Relaxed crystal structures

Fe2VO5 (C2/c), relaxed in r2SCAN+U:
{"group": "C2/c", "cell": {"a": 10.076, "b": 5.009, "c": 7, "beta": 111.57}, "sites": [["V", "4a", 0, 0, 0], ["Fe", "8f", 0.1339, 0.4955, 0.2294], ["O", "4e", 0, 0.8091, 0.25], ["O", "8f", 0.9157, 0.3339, 0.0465], ["O", "8f", 0.8198, 0.8547, 0.8543]]}

Fe2VO5 (Cmc21), relaxed in r2SCAN+U:
{"group": "Cmc2_1", "cell": {"a": 3.743, "b": 9.838, "c": 9.772}, "sites": [["Fe", "4a", 0, 0.1391, 0], ["Fe", "4a", 0, 0.1394, 0.3704], ["V", "4a", 0, 0.1843, 0.6838], ["O", "4a", 0, 0.0468, 0.822], ["O", "4a", 0, 0.0518, 0.5641], ["O", "4a", 0, 0.2516, 0.1902], ["O", "4a", 0, 0.3042, 0.8599], ["O", "4a", 0, 0.311, 0.5235]]}

Fe2VO5 (P4122), relaxed in r2SCAN+U:
{"group": "P4_122", "cell": {"a": 5.572, "c": 12.736}, "sites": [["Fe", "4a", 0, 0.2488, 0], ["Fe", "4b", 0.5, 0.2486, 0], ["V", "4c", 0.2485, 0.2485, 0.375], ["O", "4c", 0.7583, 0.7583, 0.375], ["O", "8d", 0.239, 0.4907, 0.0541], ["O", "8d", 0.2395, 1.0033, 0.0503]]}

Fe2VO5 (P21/c), relaxed in r2SCAN+U:
{"group": "P2_1/c", "cell": {"a": 7.885, "b": 7.844, "c": 7.383, "beta": 120.75}, "sites": [["Fe", "2a", 0, 0, 0], ["Fe", "2d", 0.5, 0, 0.5], ["Fe", "4e", 0.2565, 0.2478, 0.0086], ["V", "4e", 0.7543, 0.1295, 0.2531], ["O", "4e", 0.7383, 0.6482, 0.2417], ["O", "4e", 0.7789, 0.0022, 0.0804], ["O", "4e", 0.2765, 0.4992, 0.0821], ["O", "4e", 0.5522, 0.258, 0.1347], ["O", "4e", 0.0424, 0.7595, 0.1209]]}
